Relaxed point defects in BaTaNbSe4 (Pbcm)

Each is one defect in a periodic cell, named by the atoms that it adds and removes. Nearby atoms may have rearranged, and its site needn't be the most stable one. Unless it was free, the lattice is the bulk crystal's, which may come from another functional.

Ta in place of one Se atom (Ba16Nb16Se63Ta17, charge -3), loosely relaxed in r2SCAN:
112
Lattice="0 0 -14.1515 12.292 0 -7.0758 0 -16.2736 0" pbc="T T T"
Se 12.273 -13.9 -21.191
Ba 11.212 -8.114 -19.487
Se 9.287 -2.405 -19.478
Se 9.226 -13.834 -19.437
Nb 11.243 -12.214 -19.438
Se 12.269 -13.887 -17.666
Ta 8.172 -12.197 -17.679
Se 12.284 -10.596 -17.666
Se 6.207 -5.723 -17.712
Ta 10.243 -4.032 -17.667
Se 6.133 -10.557 -17.647
Se 12.214 -5.725 -17.63
Se 12.216 -2.249 -17.51
Se 9.113 -13.834 -15.898
Nb 5.112 -12.249 -15.893
Nb 11.25 -12.241 -15.893
Se 3.098 -10.631 -15.879
Se 9.255 -10.586 -15.901
Ba 7.356 -8.142 -15.871
Se 3.234 -5.79 -15.869
Se 9.327 -5.707 -15.915
Nb 7.25 -4.071 -15.929
Se 9.213 -2.421 -15.908
Ba 5.005 -0.044 -15.896
Ba 11.064 -16.244 -15.738
Ta 4.41 -3.981 -14.366
Se 6.286 -5.713 -14.159
Se 6.35 -2.264 -14.175
Se 6.154 -13.867 -14.109
Ta 2.029 -12.262 -14.123
Ta 8.158 -12.185 -14.129
Se 0.003 -10.614 -14.14
Se 6.106 -10.549 -14.124
Se 12.286 -10.548 -14.145
Se 0.051 -5.716 -14.117
Ta 10.293 -4.054 -14.141
Ta 2.588 -5.383 -13.104
Se 3.081 -2.62 -12.557
Ba 4.61 -7.899 -12.477
Se 3.103 -13.879 -12.351
Se 9.248 -13.794 -12.364
Nb 5.09 -12.212 -12.37
Nb 11.252 -12.16 -12.351
Se 2.981 -10.62 -12.362
Se 9.128 -10.533 -12.357
Se 9.233 -5.67 -12.372
Nb 7.252 -4.003 -12.421
Se 9.379 -2.402 -12.353
Ba 11.141 -8.117 -12.336
Ba 1.212 -0.08 -12.334
Ba 7.39 -0.001 -12.277
Nb 0.726 -3.922 -12.215
Ta 4.053 -4.193 -10.786
Se 6.14 -5.726 -10.729
Se 6.074 -2.457 -10.66
Se 6.129 -13.855 -10.597
Se 12.28 -13.859 -10.612
Ta 2.023 -12.246 -10.595
Ta 8.151 -12.19 -10.598
Se 6.091 -10.553 -10.623
Se 12.288 -10.564 -10.552
Ta 10.311 -4.075 -10.588
Ba 7.307 -8.131 -8.973
Se 3.044 -2.516 -8.96
Ba 1.168 -8.13 -8.898
Se 3.121 -5.752 -8.942
Nb 7.184 -4.117 -8.904
Se 9.172 -2.461 -8.856
Ba 4.921 -0.067 -8.859
Ba 11.072 -0.029 -8.854
Se 2.984 -13.866 -8.802
Se 9.109 -13.855 -8.833
Nb 11.241 -12.257 -8.822
Nb 5.094 -12.227 -8.838
Se 3.085 -10.595 -8.838
Se 9.244 -10.589 -8.82
Se 9.324 -5.724 -8.832
Nb 0.987 -4.089 -8.834
Se 6.124 -13.848 -7.06
Ta 8.168 -12.205 -7.057
Se 6.144 -10.547 -7.089
Se 6.157 -5.738 -7.12
Ta 4.109 -4.104 -7.141
Ta 10.271 -4.046 -7.065
Se 6.145 -2.461 -7.14
Se 12.287 -2.376 -7.135
Se 0.009 -13.833 -7.006
Ta 2.034 -12.194 -7.048
Se 0.019 -5.721 -7.039
Se 0.05 -2.425 -7.03
Se 3.204 -2.457 -5.352
Se 3.113 -13.814 -5.288
Nb 5.11 -12.169 -5.295
Se 9.151 -10.553 -5.292
Se 2.993 -10.547 -5.272
Ba 5.001 -8.106 -5.297
Se 3.072 -5.712 -5.331
Se 9.209 -5.689 -5.305
Nb 1.077 -4.066 -5.273
Nb 7.201 -4.056 -5.343
Ba 7.305 -0.015 -5.341
Ba 1.253 -0.023 -5.247
Ta 4.152 -4.089 -3.551
Se 6.174 -2.428 -3.567
Se 6.143 -13.851 -3.541
Ta 2.029 -12.218 -3.516
Se 0.044 -5.745 -3.523
Se 0.053 -2.439 -3.497
Se 3.065 -2.426 -1.867
Se 2.997 -13.89 -1.762
Nb 1.099 -4.132 -1.778
Ba 1.244 -8.136 -1.651

Ta in place of one Se atom (Ba16Nb16Se63Ta17, charge -2, atomic moments summing to 1.5 μB), relaxed in r2SCAN:
112
Lattice="0 0 -14.1515 12.292 0 -7.0758 0 -16.2736 0" pbc="T T T"
Se 12.28 -13.847 -21.184
Nb 11.212 -12.174 -19.462
Ba 11.09 -8.091 -19.463
Se 9.339 -2.372 -19.467
Se 12.28 -13.846 -17.735
Ta 8.139 -12.207 -17.691
Se 12.235 -10.551 -17.686
Ta 10.304 -4.033 -17.701
Se 6.15 -2.416 -17.66
Ba 7.352 -8.136 -15.96
Se 9.333 -5.7 -15.953
Ba 11.113 -0.034 -16.015
Se 9.104 -13.861 -15.921
Nb 5.068 -12.217 -15.925
Nb 11.225 -12.241 -15.936
Se 9.23 -10.595 -15.927
Nb 7.186 -4.115 -15.917
Se 3.072 -2.528 -15.894
Se 9.18 -2.445 -15.925
Ba 4.883 -0.016 -15.827
Ta 8.149 -12.195 -14.159
Se 12.245 -10.569 -14.167
Se 6.122 -10.538 -14.184
Ta 4.123 -4.224 -14.183
Ta 10.269 -4.055 -14.156
Se 0.115 -2.427 -14.153
Se 12.246 -13.864 -14.149
Se 6.105 -13.818 -14.132
Ta 1.995 -12.167 -14.15
Se 6.229 -5.769 -14.138
Se 0.056 -5.684 -14.1
Se 12.286 -5.716 -14.136
Se 6.122 -2.416 -14.115
Se 9.203 -13.817 -12.382
Se 3.076 -13.745 -12.381
Nb 11.214 -12.187 -12.385
Nb 5.078 -12.132 -12.385
Se 2.955 -10.504 -12.382
Se 9.107 -10.55 -12.381
Ba 4.997 -8.12 -12.385
Ba 11.102 -8.13 -12.382
Se 3.047 -5.813 -12.393
Se 9.22 -5.681 -12.392
Nb 7.226 -4.054 -12.384
Nb 1.258 -3.981 -12.386
Se 9.319 -2.402 -12.387
Ta 3.988 -2.252 -12.382
Ba 1.439 -0.107 -12.39
Ba 7.26 0.001 -12.38
Se 0.057 -5.683 -10.677
Se 6.119 -2.422 -10.654
Se 12.248 -13.864 -10.618
Se 6.103 -13.817 -10.633
Ta 1.995 -12.167 -10.618
Ta 8.149 -12.197 -10.61
Se 12.247 -10.57 -10.598
Se 6.121 -10.538 -10.582
Se 6.236 -5.774 -10.635
Se 12.29 -5.718 -10.638
Ta 4.128 -4.235 -10.593
Ta 10.269 -4.059 -10.619
Se 0.115 -2.423 -10.622
Se 2.944 -13.835 -8.857
Ba 1.118 -8.14 -8.872
Nb 7.189 -4.117 -8.851
Se 3.076 -2.537 -8.892
Se 9.183 -2.448 -8.858
Ba 4.876 -0.017 -8.942
Se 9.104 -13.862 -8.843
Nb 5.066 -12.217 -8.845
Nb 11.225 -12.242 -8.834
Se 3.064 -10.569 -8.828
Se 9.23 -10.597 -8.836
Ba 7.352 -8.141 -8.806
Se 9.335 -5.706 -8.826
Nb 1.063 -4.129 -8.834
Ba 11.113 -0.034 -8.753
Se 3.139 -5.826 -8.748
Se 6.095 -13.854 -7.076
Ta 1.989 -12.206 -7.077
Ta 8.138 -12.208 -7.077
Se 6.103 -10.557 -7.08
Se 12.236 -10.552 -7.081
Ta 4.133 -4.091 -7.07
Ta 10.304 -4.035 -7.077
Se 0.021 -2.42 -7.112
Se 6.151 -2.416 -7.116
Se 6.185 -5.713 -7.045
Se 3.063 -13.826 -5.306
Se 9.209 -13.825 -5.305
Nb 5.067 -12.182 -5.309
Se 2.948 -10.559 -5.306
Se 9.095 -10.549 -5.307
Ba 4.906 -8.108 -5.307
Se 3.033 -5.674 -5.314
Se 9.221 -5.633 -5.314
Nb 1.034 -4.036 -5.309
Nb 7.21 -4.01 -5.312
Se 3.165 -2.418 -5.315
Ba 1.151 -0.007 -5.309
Ba 7.274 0.001 -5.311
Se 6.185 -5.711 -3.579
Ta 4.13 -4.089 -3.551
Se 6.097 -13.854 -3.54
Ta 1.99 -12.207 -3.539
Se 6.103 -10.556 -3.533
Se 0.02 -2.421 -3.511
Se 3.141 -5.823 -1.877
Se 2.947 -13.836 -1.755
Se 3.065 -10.571 -1.782
Nb 1.066 -4.128 -1.785
Ba 1.122 -8.14 -1.746

Nb in place of one Ba atom (Ba15Nb17Se64Ta16, charge +1, atomic moments summing to 1.7 μB), loosely relaxed in r2SCAN:
112
Lattice="0 0 -14.1515 12.292 0 -7.0758 0 -16.2736 0" pbc="T T T"
Se 9.242 -13.815 -19.458
Nb 11.242 -12.178 -19.462
Ba 11.101 -8.144 -19.459
Se 9.309 -2.394 -19.464
Ta 8.162 -12.21 -17.692
Se 6.124 -10.563 -17.669
Se 12.281 -10.571 -17.682
Se 6.171 -5.7 -17.702
Ta 10.28 -4.033 -17.706
Se 6.167 -2.412 -17.68
Ba 11.166 -16.24 -16.028
Nb 11.248 -12.261 -15.953
Ba 4.939 -16.256 -15.907
Se 9.121 -13.867 -15.927
Nb 5.084 -12.245 -15.923
Se 3.089 -10.602 -15.911
Se 9.246 -10.61 -15.92
Ba 7.339 -8.167 -15.901
Se 3.169 -5.693 -15.916
Se 9.323 -5.693 -15.937
Nb 7.208 -4.077 -15.925
Se 9.216 -2.432 -15.927
Ta 8.163 -12.219 -14.154
Se 12.262 -10.573 -14.179
Ta 4.12 -4.018 -14.162
Ta 10.276 -4.049 -14.157
Se 6.18 -2.405 -14.174
Se 0.014 -13.886 -14.064
Se 6.124 -13.866 -14.146
Se 12.27 -13.851 -14.149
Ta 2.012 -12.235 -14.143
Se 6.109 -10.597 -14.143
Se 0.03 -5.672 -14.13
Se 6.154 -5.682 -14.14
Se 0.047 -2.375 -14.135
Ba 7.345 -16.241 -12.387
Se 2.967 -13.951 -12.382
Se 9.245 -13.821 -12.382
Nb 5.037 -12.252 -12.387
Nb 11.236 -12.181 -12.387
Se 2.97 -10.598 -12.383
Se 9.114 -10.564 -12.382
Ba 4.934 -8.151 -12.382
Ba 11.108 -8.138 -12.384
Se 9.204 -5.667 -12.388
Se 3.077 -5.628 -12.389
Nb 1.084 -3.999 -12.384
Nb 7.202 -4.019 -12.384
Se 9.321 -2.406 -12.387
Se 3.175 -2.313 -12.388
Nb 1.14 -0.627 -12.399
Se 0.014 -13.886 -10.703
Se 6.123 -13.867 -10.622
Se 12.271 -13.851 -10.62
Ta 2.012 -12.236 -10.629
Ta 8.163 -12.221 -10.617
Se 6.109 -10.598 -10.625
Se 12.261 -10.573 -10.589
Se 0.032 -5.672 -10.644
Se 6.154 -5.683 -10.633
Ta 4.119 -4.018 -10.608
Ta 10.276 -4.049 -10.613
Se 0.045 -2.366 -10.638
Se 6.179 -2.406 -10.598
Ba 4.939 -16.256 -8.857
Se 3.089 -10.602 -8.854
Ba 7.339 -8.167 -8.875
Se 3.17 -5.694 -8.859
Nb 1.069 -4.061 -8.858
Se 9.215 -2.43 -8.851
Se 2.959 -13.859 -8.838
Se 9.12 -13.87 -8.839
Nb 11.248 -12.262 -8.82
Nb 5.083 -12.246 -8.849
Se 9.245 -10.612 -8.845
Ba 1.194 -8.16 -8.85
Se 9.324 -5.697 -8.84
Nb 7.209 -4.078 -8.843
Se 3.061 -2.431 -8.829
Ba 11.168 -16.24 -8.733
Se 6.12 -13.848 -7.062
Ta 2.014 -12.204 -7.08
Ta 8.161 -12.211 -7.079
Se 6.125 -10.564 -7.1
Se 12.281 -10.573 -7.087
Se 0.023 -5.686 -7.074
Se 6.172 -5.702 -7.071
Ta 4.133 -4.055 -7.078
Ta 10.278 -4.034 -7.068
Se 0.013 -2.404 -7.099
Se 6.168 -2.412 -7.094
Ba 1.18 -16.238 -5.313
Ba 7.334 -16.232 -5.314
Se 3.09 -13.812 -5.306
Nb 5.088 -12.17 -5.311
Se 2.966 -10.55 -5.307
Se 9.112 -10.557 -5.308
Ba 4.961 -8.135 -5.307
Se 3.054 -5.665 -5.312
Se 9.215 -5.657 -5.313
Nb 1.052 -4.019 -5.309
Nb 7.203 -4.027 -5.308
Se 3.17 -2.407 -5.313
Se 6.122 -13.847 -3.555
Ta 2.013 -12.204 -3.539
Se 0.024 -5.686 -3.548
Ta 4.131 -4.054 -3.54
Se 0.012 -2.404 -3.524
Se 2.96 -13.859 -1.777
Ba 1.194 -8.16 -1.774
Nb 1.068 -4.062 -1.762
Se 3.06 -2.43 -1.794

Nb in place of one Ba atom (Ba15Nb17Se64Ta16, charge -1, atomic moments summing to 3.1 μB), relaxed in r2SCAN:
112
Lattice="0 0 -14.1515 12.292 0 -7.0758 0 -16.2736 0" pbc="T T T"
Ba 11.08 -8.127 -19.464
Se 9.316 -2.4 -19.452
Se 9.247 -13.826 -19.433
Nb 11.248 -12.172 -19.44
Ta 8.161 -12.216 -17.672
Se 6.128 -10.561 -17.665
Se 12.279 -10.537 -17.67
Ta 10.284 -4.066 -17.697
Se 6.147 -2.416 -17.672
Ba 11.22 -0.013 -16.13
Se 9.142 -13.872 -15.91
Nb 5.09 -12.229 -15.91
Nb 11.248 -12.231 -15.931
Se 3.096 -10.576 -15.908
Se 9.232 -10.598 -15.903
Ba 7.318 -8.149 -15.895
Se 3.167 -5.715 -15.923
Se 9.305 -5.718 -15.934
Nb 7.197 -4.087 -15.924
Se 9.214 -2.442 -15.93
Ba 4.849 -0.01 -15.851
Se 12.266 -13.854 -14.151
Se 12.265 -10.56 -14.154
Ta 10.26 -4.072 -14.157
Ta 4.105 -4.033 -14.159
Se 6.16 -2.412 -14.173
Se 12.289 -2.422 -14.188
Se 6.125 -13.867 -14.142
Ta 2.024 -12.205 -14.14
Ta 8.166 -12.223 -14.141
Se 6.122 -10.585 -14.13
Se 0.007 -5.709 -14.146
Se 6.142 -5.694 -14.139
Se 0.108 -2.372 -14.111
Se 0.051 -13.908 -14.029
Nb 1.636 -16.249 -13.178
Ba 7.348 -16.262 -12.394
Se 2.984 -13.91 -12.369
Se 9.247 -13.831 -12.368
Nb 5.061 -12.235 -12.381
Nb 11.24 -12.188 -12.373
Se 2.985 -10.581 -12.369
Se 9.117 -10.573 -12.36
Ba 4.946 -8.132 -12.369
Ba 11.092 -8.129 -12.379
Se 3.068 -5.655 -12.396
Se 9.18 -5.684 -12.382
Nb 1.05 -4.063 -12.383
Nb 7.187 -4.026 -12.385
Se 9.314 -2.42 -12.392
Se 3.074 -2.327 -12.429
Se 0.009 -13.829 -10.657
Se 0.039 -2.447 -10.65
Se 6.125 -13.875 -10.613
Se 12.28 -13.86 -10.608
Ta 2.008 -12.205 -10.604
Ta 8.169 -12.233 -10.595
Se 6.124 -10.596 -10.606
Se 12.252 -10.572 -10.572
Se 0.01 -5.741 -10.632
Se 6.137 -5.681 -10.628
Ta 10.264 -4.06 -10.614
Ta 4.098 -4.015 -10.637
Se 6.153 -2.399 -10.613
Ba 7.349 -8.15 -8.87
Se 3.17 -5.7 -8.879
Nb 1.033 -4.101 -8.863
Se 9.21 -2.426 -8.852
Ba 4.903 -0.012 -8.874
Se 9.136 -13.887 -8.82
Se 2.958 -13.848 -8.827
Nb 11.26 -12.27 -8.805
Nb 5.088 -12.247 -8.838
Se 3.101 -10.589 -8.832
Se 9.249 -10.622 -8.823
Ba 1.198 -8.144 -8.823
Se 9.311 -5.691 -8.831
Nb 7.194 -4.069 -8.846
Se 3.02 -2.448 -8.845
Ba 11.191 -0.015 -8.715
Se 6.116 -13.863 -7.053
Ta 2.01 -12.199 -7.066
Ta 8.165 -12.228 -7.062
Se 6.136 -10.57 -7.089
Se 12.281 -10.571 -7.076
Se 0.004 -5.715 -7.069
Se 6.164 -5.701 -7.079
Ta 4.121 -4.063 -7.088
Ta 10.296 -4.028 -7.073
Se 6.151 -2.405 -7.093
Ba 1.149 -16.266 -5.321
Ba 7.32 -16.256 -5.287
Se 3.079 -13.815 -5.294
Nb 5.089 -12.179 -5.299
Se 9.112 -10.565 -5.293
Se 2.975 -10.544 -5.298
Ba 4.971 -8.122 -5.315
Se 3.042 -5.688 -5.331
Se 9.201 -5.657 -5.333
Nb 1.04 -4.037 -5.315
Nb 7.19 -4.025 -5.312
Se 3.158 -2.419 -5.319
Se 0.006 -5.708 -3.553
Se 6.17 -5.712 -3.557
Ta 4.124 -4.08 -3.559
Se 6.114 -13.856 -3.531
Ta 2.011 -12.191 -3.531
Se 0.006 -2.42 -3.525
Se 2.967 -13.828 -1.773
Ba 1.185 -8.142 -1.771
Nb 1.044 -4.09 -1.764
Se 3.039 -2.472 -1.815

Nb in place of one Ba atom (Ba15Nb17Se64Ta16, charge -3), loosely relaxed in r2SCAN:
112
Lattice="0 0 -14.1515 12.292 0 -7.0758 0 -16.2736 0" pbc="T T T"
Se 9.317 -2.437 -19.496
Se 9.265 -13.812 -19.403
Nb 11.256 -12.127 -19.4
Ba 11.09 -8.132 -19.448
Se 6.134 -13.847 -17.67
Ta 10.279 -4.086 -17.719
Ta 8.17 -12.207 -17.64
Se 6.119 -10.565 -17.639
Se 12.255 -10.506 -17.62
Ba 11.248 -0.012 -16.129
Se 9.215 -2.443 -15.96
Se 9.142 -13.884 -15.887
Nb 5.086 -12.25 -15.873
Nb 11.244 -12.236 -15.898
Se 3.109 -10.59 -15.867
Se 9.235 -10.601 -15.863
Ba 7.332 -8.161 -15.915
Se 3.183 -5.754 -15.948
Se 9.306 -5.724 -15.947
Nb 7.197 -4.098 -15.941
Ba 4.883 -0.004 -15.944
Se 6.149 -5.711 -14.16
Se 12.287 -5.717 -14.152
Ta 4.1 -4.07 -14.17
Ta 10.256 -4.071 -14.175
Se 0.065 -2.482 -14.154
Se 6.142 -2.425 -14.193
Se 12.289 -2.416 -14.189
Nb 2.048 -15.515 -14.056
Se 6.096 -13.873 -14.105
Se 12.269 -13.865 -14.119
Ta 2.041 -12.206 -14.095
Ta 8.154 -12.232 -14.119
Se 6.124 -10.575 -14.127
Se 12.265 -10.565 -14.124
Se 0.009 -10.54 -14.122
Se 0.013 -13.872 -14.04
Se 3.065 -2.367 -12.459
Ba 7.324 -16.265 -12.407
Nb 5.055 -12.203 -12.352
Ba 4.976 -8.133 -12.383
Ba 11.069 -8.142 -12.381
Se 3.059 -5.704 -12.413
Se 9.169 -5.693 -12.417
Nb 1.046 -4.101 -12.409
Nb 7.18 -4.036 -12.403
Se 9.304 -2.426 -12.401
Se 3.022 -13.878 -12.289
Se 9.239 -13.836 -12.336
Nb 11.238 -12.191 -12.342
Se 9.109 -10.58 -12.347
Se 2.976 -10.532 -12.339
Ta 4.091 -4.035 -10.675
Se 0.032 -2.466 -10.685
Se 6.127 -13.868 -10.591
Se 12.266 -13.857 -10.55
Se 0.015 -13.812 -10.642
Ta 1.988 -12.155 -10.571
Ta 8.166 -12.22 -10.567
Se 6.123 -10.579 -10.574
Se 12.246 -10.551 -10.566
Se 0.009 -5.758 -10.631
Se 6.137 -5.695 -10.639
Ta 10.255 -4.09 -10.638
Se 6.142 -2.409 -10.624
Se 12.283 -2.45 -10.58
Se 3.161 -5.702 -8.89
Se 9.295 -5.736 -8.872
Nb 1.023 -4.103 -8.873
Nb 7.195 -4.088 -8.862
Se 3.02 -2.457 -8.881
Se 9.222 -2.458 -8.87
Ba 4.891 -0.005 -8.858
Se 9.141 -13.867 -8.793
Se 2.949 -13.831 -8.806
Nb 5.088 -12.24 -8.812
Nb 11.256 -12.228 -8.788
Se 3.107 -10.575 -8.78
Se 9.236 -10.594 -8.796
Ba 7.312 -8.162 -8.838
Ba 1.201 -8.15 -8.806
Ba 11.233 -16.26 -8.587
Se 6.131 -10.575 -7.053
Se 6.139 -5.712 -7.094
Ta 4.111 -4.061 -7.104
Ta 10.284 -4.092 -7.105
Se 6.156 -2.41 -7.108
Se 6.121 -13.862 -7.025
Ta 2.007 -12.2 -7.028
Ta 8.172 -12.214 -7.032
Ba 7.344 -16.263 -5.257
Nb 5.08 -12.183 -5.267
Se 2.969 -10.553 -5.251
Se 9.1 -10.541 -5.26
Ba 4.954 -8.136 -5.298
Se 3.035 -5.689 -5.349
Se 9.181 -5.699 -5.34
Nb 7.185 -4.053 -5.335
Nb 1.029 -4.043 -5.321
Se 3.146 -2.414 -5.327
Ba 1.114 -16.268 -5.225
Se 3.065 -13.823 -5.248
Se 0.003 -5.741 -3.58
Se 6.163 -5.727 -3.57
Ta 4.114 -4.09 -3.566
Se 6.149 -2.446 -3.551
Ta 1.988 -12.2 -3.472
Ba 1.202 -8.169 -1.787
Nb 1.048 -4.147 -1.781
Se 3.023 -2.494 -1.798
Se 2.93 -13.88 -1.692
Se 0.004 -5.777 -0.015

Nb in place of one Ba atom (Ba15Nb17Se64Ta16, charge -2, atomic moments summing to 3.6 μB), loosely relaxed in r2SCAN:
112
Lattice="0 0 -14.1515 12.292 0 -7.0758 0 -16.2736 0" pbc="T T T"
Se 12.252 -13.84 -21.103
Ba 11.094 -8.126 -19.461
Se 9.316 -2.437 -19.485
Se 9.246 -13.806 -19.406
Nb 11.233 -12.128 -19.403
Se 6.134 -13.848 -17.676
Ta 10.276 -4.087 -17.71
Ta 8.165 -12.202 -17.644
Se 6.12 -10.556 -17.647
Se 12.272 -10.509 -17.633
Ba 11.255 -0.021 -16.148
Se 9.151 -13.873 -15.891
Nb 5.102 -12.23 -15.888
Nb 11.253 -12.225 -15.905
Se 3.086 -10.611 -15.859
Se 9.239 -10.594 -15.87
Ba 7.33 -8.149 -15.916
Se 3.173 -5.745 -15.942
Se 9.305 -5.723 -15.935
Nb 7.197 -4.099 -15.933
Se 9.213 -2.442 -15.95
Ba 4.946 -0.05 -15.93
Se 6.148 -5.717 -14.153
Ta 4.096 -4.077 -14.151
Ta 10.254 -4.069 -14.165
Se 6.141 -2.44 -14.175
Se 12.287 -2.414 -14.188
Nb 2.059 -15.537 -14.052
Se 6.116 -13.861 -14.118
Se 12.27 -13.861 -14.127
Ta 2.032 -12.24 -14.085
Ta 8.165 -12.224 -14.12
Se 0.012 -10.557 -14.128
Se 6.136 -10.569 -14.129
Se 12.265 -10.559 -14.125
Se 12.284 -5.714 -14.144
Se 0.056 -2.477 -14.132
Nb 5.078 -12.195 -12.358
Nb 11.233 -12.19 -12.352
Ba 4.97 -8.133 -12.377
Ba 11.075 -8.128 -12.374
Se 3.05 -5.718 -12.403
Se 9.172 -5.693 -12.406
Nb 1.04 -4.112 -12.4
Nb 7.18 -4.045 -12.393
Se 3.056 -2.388 -12.44
Se 9.298 -2.425 -12.395
Ba 7.304 0 -12.401
Se 3.053 -13.86 -12.253
Se 9.232 -13.834 -12.34
Se 2.984 -10.555 -12.348
Se 9.114 -10.572 -12.345
Ta 4.085 -4.048 -10.668
Se 0.031 -2.476 -10.679
Se 6.131 -13.855 -10.592
Se 12.257 -13.856 -10.572
Se 0.018 -13.8 -10.642
Ta 2.01 -12.164 -10.56
Ta 8.17 -12.215 -10.569
Se 6.128 -10.574 -10.579
Se 12.25 -10.559 -10.57
Se 0.001 -5.764 -10.624
Se 6.133 -5.704 -10.636
Ta 10.254 -4.085 -10.631
Se 6.135 -2.42 -10.62
Se 12.284 -2.443 -10.585
Se 3.158 -5.708 -8.88
Se 9.295 -5.732 -8.867
Nb 1.02 -4.109 -8.867
Nb 7.185 -4.095 -8.858
Se 3.016 -2.465 -8.873
Se 9.206 -2.462 -8.862
Ba 4.881 -0.015 -8.88
Se 9.139 -13.864 -8.794
Se 2.961 -13.825 -8.797
Nb 5.093 -12.23 -8.81
Nb 11.248 -12.231 -8.798
Se 3.108 -10.566 -8.781
Se 9.239 -10.591 -8.798
Ba 7.314 -8.15 -8.841
Ba 1.194 -8.139 -8.801
Ba 11.205 -0.034 -8.634
Se 6.13 -10.564 -7.054
Se 12.291 -5.77 -7.093
Se 6.139 -5.714 -7.088
Ta 4.108 -4.067 -7.097
Ta 10.28 -4.09 -7.097
Se 6.148 -2.415 -7.109
Se 6.117 -13.859 -7.034
Ta 2.009 -12.192 -7.03
Ta 8.163 -12.209 -7.036
Se 3.07 -13.818 -5.264
Nb 5.083 -12.179 -5.274
Se 2.968 -10.545 -5.254
Se 9.096 -10.537 -5.264
Ba 4.953 -8.118 -5.301
Se 3.029 -5.689 -5.339
Se 9.18 -5.699 -5.334
Nb 7.185 -4.052 -5.332
Nb 1.029 -4.041 -5.318
Se 3.148 -2.419 -5.323
Ba 7.342 0.001 -5.299
Ba 1.133 -16.272 -5.242
Se 0.003 -5.729 -3.57
Se 6.161 -5.721 -3.564
Ta 4.114 -4.088 -3.561
Se 6.155 -2.446 -3.551
Ta 1.991 -12.198 -3.499
Se 2.986 -13.885 -1.771
Ba 1.196 -8.159 -1.787
Nb 1.04 -4.131 -1.771
Se 3.037 -2.493 -1.786

Nb in place of one Se atom (Ba16Nb17Se63Ta16, charge +1), relaxed in r2SCAN:
112
Lattice="0 0 -14.1515 12.292 0 -7.0758 0 -16.2736 0" pbc="T T T"
Se 12.27 -13.848 -21.203
Se 9.229 -13.812 -19.457
Nb 11.226 -12.174 -19.462
Ba 11.103 -8.116 -19.462
Se 9.337 -2.377 -19.465
Se 12.269 -13.847 -17.716
Ta 8.157 -12.198 -17.694
Se 12.263 -10.565 -17.686
Ta 10.285 -4.028 -17.69
Se 6.151 -2.413 -17.674
Ba 4.929 -16.254 -15.966
Ba 7.356 -8.168 -15.971
Ba 11.097 -0.013 -15.958
Se 9.114 -13.858 -15.93
Nb 5.081 -12.233 -15.929
Nb 11.233 -12.24 -15.93
Se 3.08 -10.588 -15.921
Se 9.243 -10.598 -15.917
Se 9.307 -5.681 -15.939
Nb 7.166 -4.088 -15.907
Se 9.167 -2.432 -15.917
Se 3.068 -2.506 -15.826
Se 6.118 -13.85 -14.151
Ta 8.161 -12.213 -14.157
Se 6.134 -10.569 -14.18
Se 12.263 -10.571 -14.165
Ta 4.121 -4.268 -14.161
Ta 10.264 -4.041 -14.156
Se 0.087 -2.412 -14.154
Se 12.262 -13.855 -14.148
Ta 2.013 -12.203 -14.149
Se 6.234 -5.776 -14.134
Se 0.04 -5.665 -14.119
Se 12.285 -5.698 -14.135
Se 6.059 -2.421 -14.098
Ba 1.207 -16.229 -12.381
Ba 7.335 -16.22 -12.386
Se 3.105 -13.809 -12.381
Se 9.238 -13.823 -12.382
Nb 5.098 -12.175 -12.386
Nb 11.232 -12.184 -12.386
Se 2.976 -10.553 -12.382
Se 9.113 -10.564 -12.382
Ba 5.009 -8.181 -12.383
Ba 11.095 -8.145 -12.385
Se 3.024 -5.864 -12.39
Se 9.222 -5.659 -12.389
Nb 7.197 -4.054 -12.386
Nb 1.239 -3.987 -12.384
Nb 3.788 -2.366 -12.387
Se 9.297 -2.4 -12.389
Se 0.042 -5.667 -10.658
Se 6.056 -2.423 -10.678
Se 12.264 -13.854 -10.621
Se 6.121 -13.85 -10.618
Ta 2.013 -12.204 -10.62
Ta 8.163 -12.214 -10.612
Se 6.135 -10.569 -10.587
Se 12.262 -10.57 -10.602
Se 6.236 -5.775 -10.637
Se 12.288 -5.699 -10.641
Ta 4.119 -4.267 -10.612
Ta 10.265 -4.041 -10.617
Se 0.083 -2.414 -10.618
Se 3.069 -2.508 -8.951
Ba 1.133 -8.171 -8.863
Nb 7.171 -4.088 -8.861
Se 9.17 -2.431 -8.864
Ba 4.929 -16.256 -8.81
Se 2.959 -13.852 -8.847
Se 9.115 -13.859 -8.835
Nb 5.081 -12.233 -8.843
Nb 11.235 -12.24 -8.842
Se 3.08 -10.588 -8.843
Se 9.243 -10.599 -8.845
Ba 7.358 -8.168 -8.801
Se 3.122 -5.793 -8.754
Se 9.31 -5.684 -8.84
Nb 1.047 -4.105 -8.842
Ba 11.101 -0.011 -8.814
Se 6.12 -13.841 -7.06
Ta 2.007 -12.208 -7.078
Ta 8.157 -12.199 -7.076
Se 6.114 -10.56 -7.084
Se 12.264 -10.566 -7.081
Se 6.168 -5.69 -7.058
Ta 4.124 -4.061 -7.088
Ta 10.285 -4.026 -7.087
Se 0.02 -2.408 -7.102
Se 6.154 -2.411 -7.103
Ba 1.166 -16.245 -5.312
Ba 7.325 -16.245 -5.31
Se 3.085 -13.821 -5.306
Nb 5.079 -12.174 -5.31
Se 2.957 -10.558 -5.307
Se 9.111 -10.543 -5.307
Ba 4.915 -8.123 -5.311
Se 3.044 -5.65 -5.314
Se 9.222 -5.634 -5.315
Nb 1.041 -4.021 -5.309
Nb 7.21 -4.011 -5.311
Se 3.164 -2.4 -5.312
Se 6.122 -13.839 -3.557
Se 6.167 -5.689 -3.568
Ta 2.007 -12.208 -3.54
Se 6.113 -10.558 -3.533
Ta 4.122 -4.062 -3.533
Se 0.02 -2.406 -3.522
Se 3.122 -5.792 -1.87
Se 2.959 -13.851 -1.766
Ba 1.134 -8.17 -1.755
Nb 1.047 -4.103 -1.78
